Relaxed crystal structures

Mg3TiPd4SbTe3 (P-43m), relaxed in r2SCAN:
{"group": "P-43m", "cell": {"a": 6.33}, "sites": [["Ti", "1a", 0, 0, 0], ["Mg", "3c", 0, 0.5, 0.5], ["Sb", "1b", 0.5, 0.5, 0.5], ["Te", "3d", 0.5, 0, 0], ["Pd", "4e", 0.2468, 0.2468, 0.2468]]}

Sc2TiPd4SbTe3 (P-42m), relaxed in r2SCAN:
{"group": "P-42m", "cell": {"a": 6.334, "c": 6.257}, "sites": [["Ti", "1a", 0, 0, 0], ["Sc", "2f", 0.5, 0, 0.5], ["Sb", "1c", 0, 0, 0.5], ["Te", "1b", 0.5, 0.5, 0.5], ["Te", "2e", 0.5, 0, 0], ["Pd", "4n", 0.2415, 0.2415, 0.2586]]}

Co2Pd2Te (Fdd2), relaxed in PBEsol:
{"group": "Fdd2", "cell": {"a": 9.027, "b": 12.853, "c": 4.955}, "sites": [["Pd", "16b", 0.0447, 0.2031, 0], ["Co", "16b", 0.0462, 0.1006, 0.5331], ["Te", "8a", 0, 0, 0.1149]]}

CoPd5Te4 (C2), relaxed in r2SCAN:
{"group": "I2", "cell": {"a": 9.53, "b": 6.723, "c": 6.566, "beta": 91.45}, "sites": [["Co", "2a", 0, 0, 0], ["Pd", "2b", 0, 0.4914, 0.5], ["Pd", "4c", 0.123, 0.8568, 0.3777], ["Pd", "4c", 0.1234, 0.363, 0.8761], ["Te", "4c", 0.128, 0.2298, 0.2549], ["Te", "4c", 0.1289, 0.7507, 0.7739]]}

Sc3CoPd4SbTe3 (R3m), relaxed in r2SCAN:
{"group": "R3m", "cell": {"a": 8.975, "c": 11.128}, "sites": [["Sb", "3a", 0, 0, 0.5], ["Co", "3a", 0, 0, 0.77], ["Pd", "3a", 0, 0, 0.2586], ["Pd", "9b", 0.832, 0.664, 0.9036], ["Sc", "9b", 0.1673, 0.3346, 0.3272], ["Te", "9b", 0.8379, 0.6758, 0.1555]]}

Ni2Pd7Te (C2/m), relaxed in r2SCAN:
{"group": "C2/m", "cell": {"a": 4.761, "b": 13.854, "c": 4.795, "beta": 109.01}, "sites": [["Te", "2a", 0, 0, 0], ["Pd", "2d", 0, 0.5, 0.5], ["Pd", "4g", 0, 0.3974, 0], ["Pd", "4g", 0, 0.2037, 0], ["Pd", "4h", 0, 0.1099, 0.5], ["Ni", "4h", 0, 0.2983, 0.5]]}

Ni2Pd4Te (I4/mmm), relaxed in r2SCAN:
{"group": "I4/mmm", "cell": {"a": 3.998, "c": 26.876}, "sites": [["Pd", "4c", 0, 0.5, 0], ["Ni", "4e", 0, 0, 0.0613], ["Ni", "4e", 0, 0, 0.438], ["Pd", "8g", 0, 0.5, 0.123], ["Te", "4e", 0, 0, 0.1963], ["Pd", "4e", 0, 0, 0.2985]]}

Ni2Pd6Te (I4/mmm), relaxed in PBEsol:
{"group": "I4/mmm", "cell": {"a": 3.959, "c": 33.901}, "sites": [["Pd", "2a", 0, 0, 0], ["Pd", "2b", 0, 0, 0.5], ["Ni", "8g", 0, 0.5, 0.0482], ["Pd", "4e", 0, 0, 0.0958], ["Pd", "4e", 0, 0, 0.4043], ["Pd", "8g", 0, 0.5, 0.153], ["Te", "4e", 0, 0, 0.2066], ["Pd", "4e", 0, 0, 0.2852]]}

Ni2Pd6Te (C2/m), relaxed in PBEsol:
{"group": "C2/m", "cell": {"a": 33.841, "b": 3.937, "c": 3.964, "beta": 92.88}, "sites": [["Ni", "4i", 0.0485, 0, 0.5194], ["Ni", "4i", 0.4514, 0, 0.9774], ["Pd", "2a", 0, 0, 0], ["Pd", "2d", 0, 0.5, 0.5], ["Pd", "4i", 0.0965, 0, 0.0411], ["Pd", "4i", 0.1546, 0, 0.5663], ["Pd", "4i", 0.2189, 0, 0.0966], ["Pd", "4i", 0.3462, 0, 0.932], ["Pd", "4i", 0.4035, 0, 0.4582], ["Te", "4i", 0.2927, 0, 0.3973]]}

Ni3Pd5Te (C2/m), relaxed in PBEsol:
{"group": "C2/m", "cell": {"a": 31.97, "b": 3.989, "c": 4.013, "beta": 93.18}, "sites": [["Ni", "2a", 0, 0, 0], ["Ni", "2d", 0, 0.5, 0.5], ["Ni", "4i", 0.0403, 0, 0.5165], ["Ni", "4i", 0.4595, 0, 0.9803], ["Pd", "4i", 0.0904, 0, 0.0392], ["Pd", "4i", 0.4098, 0, 0.4594], ["Pd", "4i", 0.1508, 0, 0.566], ["Pd", "4i", 0.35, 0, 0.9314], ["Pd", "4i", 0.2173, 0, 0.0962], ["Te", "4i", 0.2946, 0, 0.3948]]}

Ni3Pd5Te (C2/m), relaxed in r2SCAN:
{"group": "C2/m", "cell": {"a": 31.878, "b": 4.058, "c": 4.079, "beta": 94.02}, "sites": [["Ni", "2a", 0, 0, 0], ["Ni", "2d", 0, 0.5, 0.5], ["Ni", "4i", 0.0397, 0, 0.5207], ["Ni", "4i", 0.4602, 0, 0.9759], ["Pd", "4i", 0.0886, 0, 0.0467], ["Pd", "4i", 0.4112, 0, 0.4511], ["Pd", "4i", 0.1495, 0, 0.5788], ["Pd", "4i", 0.3511, 0, 0.917], ["Pd", "4i", 0.2166, 0, 0.1085], ["Te", "4i", 0.2962, 0, 0.3741]]}

Ni2Pd7Te (C2/m), relaxed in PBEsol:
{"group": "C2/m", "cell": {"a": 37.714, "b": 3.928, "c": 3.955, "beta": 93.47}, "sites": [["Ni", "4i", 0.0176, 0, 0.7604], ["Ni", "4i", 0.5177, 0, 0.2598], ["Pd", "4i", 0.0613, 0, 0.2862], ["Pd", "4i", 0.5614, 0, 0.785], ["Pd", "4i", 0.1125, 0, 0.8158], ["Pd", "4i", 0.6126, 0, 0.3151], ["Pd", "4i", 0.1644, 0, 0.3455], ["Pd", "4i", 0.6637, 0, 0.8428], ["Pd", "4i", 0.2225, 0, 0.8765], ["Te", "4i", 0.7114, 0, 0.3588]]}

Ni2Pd5Te (C2/m), relaxed in r2SCAN:
{"group": "C2/m", "cell": {"a": 30.128, "b": 3.99, "c": 4.021, "beta": 93.58}, "sites": [["Ni", "4i", 0.0216, 0, 0.2609], ["Ni", "4i", 0.5217, 0, 0.7595], ["Pd", "4i", 0.0758, 0, 0.7865], ["Pd", "4i", 0.5757, 0, 0.2854], ["Pd", "4i", 0.1414, 0, 0.318], ["Pd", "4i", 0.6408, 0, 0.8149], ["Pd", "4i", 0.2147, 0, 0.8551], ["Te", "4i", 0.7003, 0, 0.3311]]}
